Relaxed structures: Pm-3m SrTiO3(100) on I-42m Cu2HgGeS4(001)

2 cells of SrTiO3(100) on 1 of Cu2HgGeS4(001), with [01-1] along [100]; the film is strained by −0.5% and −0.5% in the plane and +0.5% along its normal. The learned potential PET-MAD placed the film on the substrate, for up to three pairs of terminations. DFT then relaxed up to 6 Å on each side of the interface, with the rest of the substrate held and the rest of the film rigid, and the same atoms of each slab alone.

The interface (10 Cu, 5 Ge, 5 Hg, 30 O, 20 S, 10 Sr and 10 Ti atoms), relaxed in r2SCAN+rVV10:
90
Lattice="5.4911 0 0 0 5.4911 0 0 0 57.6" pbc="T T F"
Cu 0.001 2.759 6.769
S 3.838 1.435 6.9
S 1.667 4.066 6.9
Hg 5.489 0 8.236
Ge 2.746 2.746 8.364
S 1.494 1.497 9.758
S 4.003 3.991 9.758
Cu 0.002 2.743 10.944
Cu 2.748 5.487 10.933
S 4.255 1.236 12.133
S 1.236 4.255 12.133
Ge 0 0 13.548
Hg 2.746 2.746 13.548
S 1.236 1.236 14.963
S 4.255 4.255 14.963
Cu 2.746 0 16.158
Cu 0 2.746 16.158
S 3.981 1.51 17.353
S 1.51 3.981 17.353
Hg 0 0 18.768
Ge 2.746 2.746 18.768
S 1.51 1.51 20.183
S 3.981 3.981 20.183
Cu 2.746 0 21.378
Cu 0 2.746 21.378
S 4.255 1.236 22.573
S 1.236 4.255 22.573
Ge 0 0 23.988
Hg 2.746 2.746 23.988
S 1.236 1.236 25.403
S 4.255 4.255 25.403
Cu 5.49 2.745 26.583
Cu 2.744 5.489 26.593
S 3.98 1.519 27.768
S 1.509 3.971 27.771
Hg 0.004 0.006 29.162
Ge 2.749 2.748 29.193
S 1.569 1.426 30.557
S 3.921 4.077 30.56
Cu 0.012 2.765 31.348
O 5.48 5.486 33.168
Ti 1.317 1.241 33.324
O 2.742 2.724 33.348
O 5.49 2.743 33.282
Ti 3.99 4.057 33.328
O 2.728 5.466 33.389
Sr 4.074 1.327 35.135
Sr 1.301 4.045 35.139
O 1.272 1.318 35.2
O 4.164 4.104 35.204
O 2.809 0.052 37.144
O 2.63 2.793 37.123
Ti 1.311 1.312 37.171
O 5.376 2.617 37.176
Ti 4.065 4.068 37.167
O 0.065 5.357 37.19
O 1.335 1.326 39.108
Sr 4.081 1.326 39.108
Sr 1.335 4.072 39.108
O 4.081 4.072 39.108
Ti 1.335 1.326 41.069
O 2.708 2.699 41.069
O 5.453 2.699 41.069
Ti 4.081 4.072 41.069
O 2.708 5.445 41.069
O 5.453 5.445 41.069
O 1.335 1.326 43.03
Sr 4.081 1.326 43.03
Sr 1.335 4.072 43.03
O 4.081 4.072 43.03
Ti 1.335 1.326 44.991
O 2.708 2.699 44.991
O 5.453 2.699 44.991
Ti 4.081 4.072 44.991
O 2.708 5.445 44.991
O 5.453 5.445 44.991
O 1.335 1.323 46.931
Sr 4.084 1.33 46.891
Sr 1.339 4.076 46.891
O 4.08 4.069 46.931
Ti 1.338 1.329 48.947
O 2.708 2.696 48.902
O 5.452 2.696 48.901
Ti 4.084 4.074 48.947
O 2.707 5.442 48.901
O 5.453 5.441 48.902
Sr 4.086 1.33 50.652
Sr 1.34 4.076 50.652
O 1.333 1.322 50.855
O 4.079 4.068 50.855

The strained slab of Pm-3m SrTiO3(100) alone (30 O, 10 Sr and 10 Ti atoms), relaxed in r2SCAN+rVV10:
50
Lattice="5.4911 0 0 0 5.4911 0 0 0 30.72" pbc="T T F"
O 0.022 2.702 6.574
O 2.767 2.692 6.575
O 2.754 5.434 6.57
O 0.007 5.451 6.569
Ti 1.271 1.33 6.657
Ti 4.017 4.077 6.657
Sr 4.056 1.332 8.391
Sr 1.312 4.073 8.391
O 1.353 1.321 8.504
O 4.1 4.076 8.504
O 2.836 0.063 10.467
Ti 1.301 1.329 10.48
O 5.364 2.59 10.464
O 2.619 2.805 10.463
Ti 4.048 4.082 10.479
O 0.091 5.332 10.468
O 1.336 1.328 12.414
Sr 4.081 1.328 12.414
Sr 1.336 4.073 12.414
O 4.081 4.073 12.414
Ti 1.336 1.328 14.375
O 2.709 2.701 14.375
O 5.454 2.701 14.375
Ti 4.081 4.073 14.375
O 2.709 5.446 14.375
O 5.454 5.446 14.375
O 1.336 1.328 16.336
Sr 4.081 1.328 16.336
Sr 1.336 4.073 16.336
O 4.081 4.073 16.336
Ti 1.336 1.328 18.297
O 2.709 2.701 18.297
O 5.454 2.701 18.297
Ti 4.081 4.073 18.297
O 2.709 5.446 18.297
O 5.454 5.446 18.297
O 1.335 1.325 20.237
Sr 4.085 1.332 20.197
Sr 1.339 4.077 20.197
O 4.081 4.07 20.237
O 2.708 2.697 22.208
O 5.453 2.698 22.207
O 2.708 5.443 22.207
O 5.454 5.443 22.208
Ti 1.339 1.33 22.252
Ti 4.084 4.076 22.252
Sr 4.087 1.332 23.958
Sr 1.341 4.077 23.958
O 1.334 1.324 24.16
O 4.08 4.069 24.16

The interface (10 Cu, 5 Ge, 5 Hg, 30 O, 20 S, 10 Sr and 10 Ti atoms), relaxed in r2SCAN+rVV10:
90
Lattice="5.4911 0 0 0 5.4911 0 0 0 57.6" pbc="T T F"
Cu 0.001 2.759 6.708
S 3.838 1.435 6.839
S 1.667 4.066 6.839
Hg 5.489 0 8.175
Ge 2.746 2.746 8.303
S 1.494 1.497 9.696
S 4.003 3.991 9.697
Cu 0.002 2.743 10.883
Cu 2.748 5.487 10.871
S 4.255 1.236 12.072
S 1.236 4.255 12.072
Ge 0 0 13.487
Hg 2.746 2.746 13.487
S 1.236 1.236 14.902
S 4.255 4.255 14.902
Cu 2.746 0 16.097
Cu 0 2.746 16.097
S 3.981 1.51 17.292
S 1.51 3.981 17.292
Hg 0 0 18.707
Ge 2.746 2.746 18.707
S 1.51 1.51 20.122
S 3.981 3.981 20.122
Cu 2.746 0 21.317
Cu 0 2.746 21.317
S 4.255 1.236 22.512
S 1.236 4.255 22.512
Ge 0 0 23.927
Hg 2.746 2.746 23.927
S 1.236 1.236 25.342
S 4.255 4.255 25.342
Cu 0.011 2.755 26.532
Cu 2.744 5.489 26.535
S 3.993 1.511 27.705
S 1.49 4.007 27.739
Ge 2.726 2.736 29.107
Hg 5.416 5.481 29.193
S 1.632 1.402 30.533
S 3.958 3.919 30.563
Cu 5.339 2.373 31.39
O 5.043 2.108 33.282
O 2.226 4.931 33.387
Sr 2.352 2.197 33.466
Sr 5.055 4.957 33.486
Ti 2.301 4.933 35.229
O 0.822 0.712 35.336
O 3.588 0.885 35.287
Ti 5.062 2.181 35.306
O 0.999 3.439 35.29
O 3.762 3.623 35.26
O 5.023 2.18 37.245
Sr 2.297 2.172 37.288
O 2.299 4.901 37.273
Sr 5.037 4.917 37.292
O 0.918 0.796 39.208
O 3.664 0.796 39.208
Ti 5.037 2.169 39.208
O 0.918 3.541 39.208
O 3.664 3.541 39.208
Ti 2.291 4.914 39.208
Sr 2.291 2.169 41.169
O 5.037 2.169 41.169
O 2.291 4.914 41.169
Sr 5.037 4.914 41.169
O 0.918 0.796 43.13
O 3.664 0.796 43.13
Ti 5.037 2.169 43.13
O 0.918 3.541 43.13
O 3.664 3.541 43.13
Ti 2.291 4.914 43.13
Sr 2.291 2.169 45.091
O 5.037 2.169 45.091
O 2.291 4.914 45.091
Sr 5.037 4.914 45.091
O 0.928 0.782 47.035
O 3.68 0.778 47.035
Ti 5.015 2.191 47.018
O 0.934 3.524 47.035
O 3.674 3.528 47.035
Ti 2.269 4.936 47.018
O 5.05 2.158 48.991
O 2.304 4.904 48.991
Sr 2.274 2.187 49.089
Sr 5.02 4.933 49.089
Ti 4.991 2.198 50.834
Ti 2.245 4.944 50.834
O 0.957 0.774 50.927
O 3.702 0.775 50.929
O 0.957 3.521 50.929
O 3.703 3.519 50.927

The strained slab of Pm-3m SrTiO3(100) alone (30 O, 10 Sr and 10 Ti atoms), relaxed in r2SCAN+rVV10:
50
Lattice="5.4911 0 0 0 5.4911 0 0 0 30.72" pbc="T T F"
O 5.04 2.167 6.563
O 2.295 4.912 6.563
Sr 2.294 2.171 6.768
Sr 5.04 4.916 6.768
O 0.922 0.795 8.518
O 3.668 0.795 8.518
Ti 5.039 2.17 8.475
O 0.922 3.54 8.518
O 3.667 3.54 8.518
Ti 2.294 4.915 8.475
Sr 2.295 2.17 10.528
O 5.04 2.168 10.484
O 2.295 4.913 10.484
Sr 5.04 4.916 10.528
O 0.921 0.796 12.431
O 3.667 0.796 12.431
Ti 5.04 2.169 12.431
O 0.921 3.541 12.431
O 3.667 3.541 12.431
Ti 2.294 4.914 12.431
Sr 2.294 2.169 14.392
O 5.04 2.169 14.392
O 2.294 4.914 14.392
Sr 5.04 4.914 14.392
O 0.921 0.796 16.353
O 3.667 0.796 16.353
Ti 5.04 2.169 16.353
O 0.921 3.541 16.353
O 3.667 3.541 16.353
Ti 2.294 4.914 16.353
Sr 2.294 2.169 18.314
O 5.04 2.169 18.314
O 2.294 4.914 18.314
Sr 5.04 4.914 18.314
Ti 5.018 2.191 20.241
Ti 2.273 4.936 20.241
O 0.932 0.782 20.258
O 3.683 0.778 20.258
O 0.938 3.523 20.258
O 3.677 3.528 20.258
O 5.053 2.158 22.214
O 2.307 4.904 22.214
Sr 2.278 2.187 22.312
Sr 5.023 4.933 22.312
Ti 4.994 2.198 24.057
Ti 2.249 4.944 24.057
O 0.961 0.773 24.15
O 3.705 0.775 24.152
O 0.96 3.52 24.152
O 3.706 3.519 24.15
